Relaxed structures: amorphous Al61Si26Ta13 oxide

A learned potential made each cell by melting and quenching, and DFT then relaxed it at 0 K.

A cell of the glass, with its volume free (Al21O62Si9Ta5), relaxed in r2SCAN+rVV10:
97
Lattice="10.5686 0 0 0 10.5686 0 0 0 10.5686" pbc="T T T"
O 7.831 9.951 0.121
Al 7.643 3.8 0.205
O 8.562 2.285 0.381
O 4.174 2.9 0.523
Si 4.901 6.78 0.466
O 10.195 8.475 0.602
O 10.344 0.575 0.73
O 6.401 7.268 0.724
O 3.791 7.851 0.723
O 4.443 5.266 0.997
Al 2.951 9.267 1.011
O 3.476 0.431 1.166
O 10.035 5.754 1.198
Al 7.13 8.76 1.259
Al 9.752 1.912 1.732
O 7.33 4.322 1.754
O 5.873 9.809 1.845
Al 9.905 7.51 1.929
Al 3.759 3.798 2.045
O 0.028 3.36 2.41
O 8.331 8.156 2.535
O 6.086 1.913 2.634
O 2.18 4.45 2.61
Al 0.579 5.208 2.586
O 2.51 9.265 2.713
O 0.823 7.025 2.793
Si 5.942 0.36 2.989
Al 3.081 0.475 2.987
O 3.317 2.296 2.99
Al 6.541 3.546 3.041
O 1.367 0.96 3.245
O 4.927 4.325 3.286
Al 1.673 2.793 3.376
O 9.321 1.639 3.457
O 3.558 6.77 3.808
Al 2.156 7.871 3.795
O 7.3 10.549 3.795
O 4.619 0.008 3.961
O 10.176 5.149 4.139
O 10.022 9.559 4.079
Al 10.561 0.638 4.235
Al 9.663 3.372 4.191
O 7.764 3.747 4.325
Si 4.262 5.436 4.327
Ta 8.244 9.108 4.492
O 0.744 2.79 4.907
O 6.311 8.406 4.914
O 5.734 5.734 4.985
O 0.939 7.738 5.214
O 2.956 9.055 5.247
O 3.224 4.614 5.276
Al 10.214 6.472 5.319
O 8.525 7.214 5.326
Al 4.754 9.226 5.431
Si 7.662 3.326 5.917
O 0.433 0.494 6.018
O 9.224 2.871 6.037
O 6.673 2.11 6.087
Ta 6.664 6.862 6.119
O 8.177 9.969 6.171
Ta 1.449 9.4 6.42
Al 0.191 2.24 6.637
O 4.893 7.713 6.702
O 5.332 10.378 6.704
Al 6.963 0.528 6.758
O 3.887 2.199 6.813
O 7.5 4.671 6.806
O 10.514 5.849 6.906
Ta 3.34 3.918 7.091
O 4.892 5.02 7.297
O 2.642 10.295 7.484
Al 4.108 0.673 7.647
O 1.413 3.228 7.561
O 2.504 6.208 7.621
Al 4.206 6.575 7.846
O 0.861 8.242 7.758
Si 0.952 6.616 7.887
O 7.102 6.839 7.954
O 7.483 0.963 8.365
O 10.236 1.959 8.499
Al 7.274 5.183 8.48
O 3.265 3.997 8.999
Si 0.98 2.738 9.119
O 10.03 10.021 9.091
O 4.445 0.937 9.313
O 0.456 6.338 9.401
O 4.778 6.296 9.457
O 6.354 4.082 9.572
Ta 8.697 0.66 9.696
O 8.666 4.919 9.676
O 2.012 1.808 9.935
Al 4.621 4.379 9.995
O 0.466 3.875 10.161
Si 10.193 5.26 10.215
O 1.835 9.555 10.309
Si 3.533 1.503 10.489
Si 0.28 9.74 10.486

A cell of the glass, with its volume free (Al22O63Si10Ta4), relaxed in r2SCAN+rVV10:
99
Lattice="10.5005 0 0 0 10.5005 0 0 0 10.5005" pbc="T T T"
Si 9.767 10.363 0.019
O 8.92 1.179 0.076
O 9.081 3.799 0.152
O 1.096 2.726 0.31
Al 5.777 9.317 0.331
O 3.137 6.775 0.622
O 7.526 8.785 0.628
O 5.882 0.539 0.67
Al 2.554 8.51 0.652
Si 6.107 2.055 1.099
Al 4.801 6.459 1.281
O 10.051 9.52 1.347
O 2.148 1.055 1.536
Al 1.58 5.316 1.627
O 7.585 5.12 1.692
O 5.146 8.257 1.74
O 4.882 2.702 1.906
Al 8.618 8.758 1.968
O 2.604 3.925 2.12
O 7.442 2.209 2.15
Al 1.15 2.613 2.253
Ta 8.819 3.913 2.31
O 0.21 4.288 2.268
O 2.083 9.088 2.261
O 9.854 1.912 2.572
O 4.766 5.311 2.554
Si 4.127 3.854 2.765
O 1.538 6.585 2.778
O 8.087 10.13 2.907
Si 8.462 1.188 2.958
O 8.643 7.391 2.989
Al 2.474 0.215 3.104
O 4.216 10.428 3.151
Si 4.849 8.965 3.296
O 1.785 1.86 3.74
O 3.779 7.881 3.86
Ta 1.917 7.875 4.041
O 8.477 3.802 4.086
O 6.131 8.989 4.239
O 3.998 3.357 4.303
O 7.879 1.261 4.495
Si 8.872 7.333 4.568
O 1.903 9.85 4.725
Al 7.431 9.99 4.786
O 10.433 7.011 4.859
Al 2.286 2.778 5.165
O 8.807 8.889 5.175
Al 7.656 2.831 5.404
O 7.761 6.426 5.376
O 6.317 4.008 5.482
O 4.487 6.103 5.514
O 1.932 4.436 5.586
Al 6.142 5.733 5.663
O 2.174 7.134 5.78
O 3.484 1.576 5.904
Al 4.842 2.882 5.875
Al 2.232 0.374 6.178
O 1.107 1.815 6.34
O 6.169 1.782 6.269
O 8.982 2.558 6.444
Al 0.557 6.703 6.56
O 7.344 10.084 6.635
Ta 3.157 5.441 6.658
O 9.763 5.527 6.95
Al 9.05 9.234 6.971
O 4.099 3.9 7.135
Si 10.185 1.857 7.169
O 0.17 8.329 7.204
O 10.054 0.219 7.406
Si 6.477 0.714 7.446
O 6.235 6.074 7.447
O 8.194 7.85 7.745
O 1.521 5.856 7.85
Ta 8.184 5.867 7.756
O 2.438 10.022 7.791
O 5.044 0.152 8.044
O 3.723 6.504 8.447
Al 0.761 9.31 8.534
O 7.395 1.306 8.563
O 10.256 2.698 8.586
O 7.79 4.2 8.62
Al 5.38 6.742 8.846
Si 3.674 10.484 8.843
O 6.051 8.318 9.314
Al 2.167 6.473 9.392
O 9.429 9.245 9.357
O 3.11 1.395 9.473
Al 8.21 2.512 9.515
Al 7.925 8.155 9.506
O 8.245 6.379 9.696
O 1.537 8.149 9.71
O 0.831 0.206 9.887
Al 0.161 3.869 9.856
O 3.815 9.491 10.174
Al 7.322 4.88 10.413
O 1.14 5.294 10.371
O 5.712 5.847 10.371
Si 1.868 1.35 10.494
O 6.646 3.072 10.461

A cell of the glass, with its volume free (Al23O65Si9Ta5), relaxed in r2SCAN+rVV10:
102
Lattice="10.8073 0 0 0 10.8073 0 0 0 10.8073" pbc="T T T"
O 9.709 1.115 0.077
O 7.651 9.69 0.096
O 1.372 2.306 0.188
O 2.443 9.437 0.169
Si 1.575 7.973 0.419
O 7.474 3.406 0.64
O 6.132 0.952 0.703
Si 10.675 2.233 0.669
O 10.087 3.765 0.663
O 2.741 6.989 0.955
Al 6.374 10.063 1.178
O 8.336 6.002 1.287
O 5.46 6.842 1.314
O 4.726 9.465 1.348
O 0.427 8.118 1.531
Si 3.223 9.954 1.618
Al 6.687 2.303 1.669
O 2.835 0.616 1.95
O 0.08 1.745 2.245
Ta 4.016 7.111 2.468
O 2.652 8.904 2.735
O 5.655 3.101 2.781
Al 1.783 1.607 2.906
O 6.773 10.032 2.933
O 7.886 1.851 2.972
Al 8.12 6.175 3.002
O 4.213 5.447 3.126
Al 1.106 8.044 3.14
O 2.728 2.925 3.382
Al 9.635 1.918 3.49
Al 4.192 3.76 3.505
O 7.351 7.568 3.592
O 2.062 6.665 3.696
O 7.689 4.669 3.917
O 4.867 8.227 3.919
Si 6.393 8.736 3.944
O 9.575 6.317 3.996
O 10.362 3.382 4.112
Al 7.464 0.426 4.152
O 9.304 0.347 4.276
O 1.2 0.618 4.302
Al 6.659 3.137 4.388
O 0.235 8.589 4.527
O 6.057 1.312 4.783
O 5.111 3.711 5.119
Ta 9.382 4.644 5.05
Al 10.591 10.208 5.069
Si 1.951 6.116 5.239
O 6.873 9.653 5.266
O 8.17 2.885 5.471
O 2.785 4.83 5.598
O 0.407 5.886 5.644
Al 10.073 7.39 5.744
Al 2.134 0.671 5.784
O 3.581 10.388 5.777
Al 4.79 0.956 5.946
O 9.26 9.106 6.044
O 3.289 2.005 6.167
O 2.451 7.424 6.163
Al 3.846 3.721 6.31
O 8.833 6.183 6.483
Al 3.565 8.757 6.481
O 0.742 10.625 6.55
O 8.083 0.58 6.63
Si 7.902 9.79 6.584
O 9.835 3.919 6.86
O 5.153 8.328 6.914
Ta 8.553 2.391 7.431
O 0.044 7.701 7.455
O 5.399 1.044 7.559
O 6.875 3.46 7.557
O 4.561 4.535 7.823
Al 9.291 5.278 7.935
O 7.324 9.126 7.942
Al 1.723 7.458 7.973
O 10.106 1.56 8.056
O 2.776 8.9 8.124
Al 0.177 0.085 8.201
Si 5.799 8.627 8.349
O 2.258 5.885 8.379
Si 5.94 4.055 8.698
O 2.591 3.32 8.759
O 1.728 0.409 8.915
Si 3.223 4.781 8.946
O 8.863 3.867 8.988
Al 10.096 7.942 9.045
O 7.641 1.123 9.112
O 9.871 9.752 9.085
O 5.033 9.867 9.174
Ta 5.704 1.023 9.401
O 9.319 6.369 9.35
O 5.682 7.454 9.366
Al 3.137 10.119 9.38
O 5.402 2.86 9.643
Al 2.363 1.893 9.692
O 6.653 5.144 9.688
O 0.934 7.74 9.765
O 3.786 0.898 10.031
Al 8.697 10.785 10.069
O 4.053 5.178 10.243
Al 5.43 6.222 10.499
Ta 8.575 4.685 10.776

A cell of the glass, with its volume free (Al21O62Si9Ta5), relaxed in r2SCAN+rVV10:
97
Lattice="10.5865 0 0 0 10.5865 0 0 0 10.5865" pbc="T T T"
O 3.39 0.406 0.113
O 3.97 3.171 0.195
Al 1.876 8.124 0.201
Si 10.261 3.073 0.331
O 4.963 5.585 0.293
O 1.038 9.745 0.282
O 9.862 4.675 0.528
Al 7.607 0.833 0.759
Si 5.119 7.134 0.764
O 3.539 7.695 0.811
O 1.141 2.743 0.895
O 9.079 7.621 0.945
O 9.211 2.016 0.974
O 6.93 9.9 1.577
Al 8.419 8.996 1.813
Al 3.548 0.208 1.871
O 4.918 1.297 1.962
Al 0.692 9.805 1.999
O 1.474 8.207 2.094
O 5.596 7.321 2.326
O 9.608 10.321 2.307
O 1.878 0.447 2.43
O 7.424 1.76 2.363
Al 1.526 2.196 2.504
Al 3.129 7.967 2.658
O 4.224 9.418 2.651
Al 9.168 1.501 2.799
Si 6.037 1.485 3.15
Al 6.074 9.06 3.065
O 0.007 2.427 3.326
O 3.435 6.386 3.395
O 7.808 8.43 3.365
O 2.771 2.433 3.706
O 6.45 0.142 4.106
Al 5.123 6.488 4.144
O 5.532 2.566 4.191
O 6.586 5.623 4.271
O 8.854 4.15 4.357
O 2.588 8.824 4.535
O 10.442 8.939 4.525
O 8.828 1.455 4.649
Al 8.83 8.223 4.746
O 5.215 8.289 4.659
Al 2.536 5.711 4.792
Al 9.98 2.971 4.96
O 1.626 4.255 5.038
Si 7.975 5.328 4.993
O 1.232 6.742 5.146
Si 2.268 2.801 5.179
Si 1.137 8.308 5.229
O 8.88 6.622 5.271
Si 4.016 9.192 5.349
O 4.148 0.177 5.421
Al 4.886 1.733 5.562
O 4.115 5.753 5.648
O 1.015 1.912 5.807
Ta 7.779 0.487 5.901
O 8.066 9.26 5.957
O 3.548 2.695 6.231
O 6.334 1.619 6.552
O 7.612 4.839 6.57
O 9.813 3.32 6.752
O 3.814 8.594 6.846
O 1.21 8.703 6.833
O 9.337 0.841 7.091
Al 4.382 5.899 7.378
Si 2.501 8.189 7.69
Ta 0.413 1.932 7.762
O 2.617 6.544 7.833
O 5.763 6.778 7.787
O 1.705 3.668 7.926
O 7.292 0.009 8.05
Ta 8.623 4.29 7.987
Al 3.323 2.812 8.053
O 2.196 1.379 8.428
Al 6.426 1.579 8.445
O 4.197 4.457 8.484
O 10.267 5.421 8.495
O 4.685 1.818 8.612
O 7.567 2.924 8.562
Ta 8.995 9.93 8.61
O 0.263 0.114 8.683
Al 1.469 5.315 8.669
O 8.598 8.06 8.752
Al 6.939 7.186 8.932
O 2.519 8.901 9.129
O 10.145 2.82 9.279
O 7.925 5.699 9.338
Al 1.958 0.006 9.598
O 0.73 7.068 9.966
Si 3.874 4.627 10.172
O 2.376 5.184 10.169
O 6.391 1.341 10.253
Ta 9.588 6.361 10.252
O 6.151 7.83 10.347
O 8.667 10.348 10.331
Al 4.674 1.636 10.47

A cell of the glass, with its volume free (Al22O63Si10Ta4), relaxed in r2SCAN+rVV10:
99
Lattice="10.3966 0 0 0 10.3966 0 0 0 10.3966" pbc="T T T"
O 6.544 7.335 0.073
O 9.989 0.028 0.175
O 8.133 1.597 0.499
O 0.676 2.406 0.491
Si 7.033 8.807 0.616
O 4.15 0.832 0.672
Si 9.919 8.915 0.89
O 2.242 4.397 1.047
O 4.677 5.277 1.087
O 8.314 5.935 1.139
Al 7.411 3.096 1.164
Al 9.729 1.613 1.306
Al 6.338 5.824 1.258
O 8.399 8.859 1.5
Al 0.669 3.897 1.628
O 9.193 3.447 1.746
O 5.971 9.448 1.669
Al 5.263 0.68 1.937
Si 3.557 4.561 1.947
O 0.675 8.832 1.941
O 6.321 2.079 2.252
O 6.881 4.449 2.464
O 5.887 6.95 2.641
O 0.226 5.417 2.731
O 3.954 3.267 2.909
O 9.916 1.054 2.986
Ta 8.705 5.17 3.024
O 3.15 8.189 3.051
O 1.2 3.11 3.224
O 2.949 5.388 3.318
Ta 4.973 8.326 3.394
Al 1.596 8.969 3.369
O 4.667 0.017 3.464
Al 1.448 6.091 3.863
O 8.517 6.76 3.919
O 1.97 0.163 4.02
Ta 6.524 2.965 4.075
O 7.477 0.949 4.248
Al 0.994 1.666 4.21
Al 2.675 3.715 4.168
Si 9.037 0.557 4.297
O 8.352 3.786 4.256
O 0.889 7.66 4.406
O 9.41 9.451 4.551
O 6.407 8.793 4.743
Al 3.592 0.875 4.755
O 5.532 4.293 4.938
O 5.276 1.75 5.046
Al 9.492 7.791 5.012
Al 6.055 0.104 5.235
O 2.522 2.257 5.166
O 1.584 4.975 5.322
O 4.433 7.525 5.344
O 9.907 1.493 5.407
O 4.239 10.098 5.932
O 9.813 6.234 6.023
Al 6.154 7.522 6.023
O 7.38 2.827 6.204
O 6.915 5.92 6.428
Al 3.423 8.64 6.424
Al 6.342 4.292 6.482
O 8.3 8.052 6.506
Si 0.533 5.157 6.577
O 1.741 9.445 6.694
O 6.945 0.183 6.772
Al 9.258 2.364 6.924
O 10.014 3.913 6.947
Al 8.449 6.406 7.142
Al 6.537 1.771 7.597
O 6.145 8.127 7.719
Al 7.619 9.231 7.699
O 5.835 3.495 7.936
O 1.029 6 7.875
O 3.448 7.752 7.908
O 0.341 1.659 8.076
O 9.42 9.817 8.105
Ta 0.917 10.18 8.149
O 8.204 1.821 8.296
O 5.304 1.028 8.62
O 2.001 3.952 8.801
O 8.482 6.026 8.794
O 5.027 5.669 8.859
O 2.595 1.147 8.977
Al 5.287 7.376 9.084
Al 1.414 2.441 9.294
Si 1.482 5.356 9.337
Si 5.34 4.188 9.375
Si 2.854 7.959 9.43
Al 8.594 0.595 9.502
O 1.656 9.058 9.457
Si 4.124 1.456 9.604
O 7.391 9.62 9.586
O 4.258 3.085 9.866
O 2.277 6.574 10.006
Si 9.232 6.198 10.195
O 9.875 7.688 10.22
O 4.223 8.318 10.156
O 0.091 5.13 10.271
O 6.672 4.181 10.356

A cell of the glass, with its volume free (Al23O65Si9Ta5), relaxed in r2SCAN+rVV10:
102
Lattice="10.6441 0 0 0 10.6441 0 0 0 10.6441" pbc="T T T"
O 4.809 7.109 0.019
O 1.429 1.021 0.187
O 5.824 9.112 0.62
O 1.789 6.72 0.758
Al 4.084 8.657 0.847
O 8.889 10.079 0.793
O 3.563 2.547 0.856
O 5.72 0.983 1.02
Al 7.087 10.414 1.005
O 9.208 4.545 1.102
O 0.928 9.133 1.094
O 3.506 5.227 1.331
Si 8.422 3.101 1.378
Si 1.65 10.514 1.392
O 9.612 1.911 1.524
Al 9.354 6.263 1.484
O 3.275 10.335 1.651
Al 4.289 1.226 2.035
O 7.816 6.875 2.059
Al 3.424 3.728 2.288
Al 9.5 0.073 2.369
O 3.792 7.778 2.446
Ta 2.087 6.51 2.542
O 0.795 0.514 2.638
O 7.688 0.272 2.738
O 7.535 3.03 2.674
O 0 6.567 2.674
O 5.762 9.409 3.121
O 3.017 2.07 3.152
O 4.814 3.756 3.345
O 2.193 4.783 3.41
Si 7.342 6.699 3.585
O 9.876 9.423 3.585
O 5.24 1.154 3.669
Si 4.766 8.291 3.724
Si 6.455 0.069 3.793
Al 6.499 3.715 3.849
Al 1.595 1.438 3.975
O 5.825 7.081 4.003
O 1.72 7.723 3.962
O 7.463 5.162 4.137
Ta 10.436 7.85 4.335
O 0.437 2.731 4.393
O 8.602 7.175 4.523
Al 4.38 2.489 4.81
O 3.949 8.909 4.906
Al 1.593 4.387 5.125
O 7.016 10.403 5.249
O 2.113 0.385 5.251
O 10.638 5.445 5.275
O 5.996 3.11 5.382
Al 8.839 5.2 5.357
O 9.367 0.937 5.464
O 2.733 3.055 5.537
Si 10.008 2.424 5.623
O 8.843 3.491 5.61
Al 2.799 9.516 6.06
O 0.141 7.896 6.166
Si 8.067 0.393 6.325
O 4.444 1.625 6.487
O 2.12 5.575 6.492
Al 2.675 1.609 6.812
O 8.367 5.996 6.826
O 0.397 2.483 6.889
Al 0.437 6.267 6.94
Al 5.939 2.508 7.095
O 7.378 1.518 7.183
O 3.234 8.204 7.322
O 8.568 9.878 7.348
O 2.593 10.566 7.516
O 6.495 4.157 7.741
Al 2.91 6.526 7.794
Si 7.329 5.53 7.926
O 10.595 4.965 8.125
Al 0.802 3.409 8.302
O 6.21 6.655 8.281
O 2.349 2.537 8.494
O 1.283 7.022 8.455
O 5.305 9.303 8.495
Al 3.535 9.587 8.618
O 5.573 2.352 8.941
O 3.461 5.541 9.135
Ta 8.885 10.076 9.211
O 9.74 1.085 9.255
O 8.073 5.041 9.321
O 10.574 9.194 9.266
Ta 6.214 8.099 9.531
Al 6.635 3.662 9.581
O 8.042 8.244 9.594
O 3.906 0.429 9.686
O 7.116 0.068 9.797
Al 9.778 4.945 9.795
Al 5.588 0.915 9.864
Al 2.908 1.828 10.016
O 0.179 3.434 9.988
Ta 0.971 7.91 10.093
O 2.871 8.708 10.066
Si 4.298 5.54 10.525
O 10.096 6.597 10.53
Al 10.467 1.837 10.608
O 7.726 2.756 10.624
O 5.585 4.623 10.555
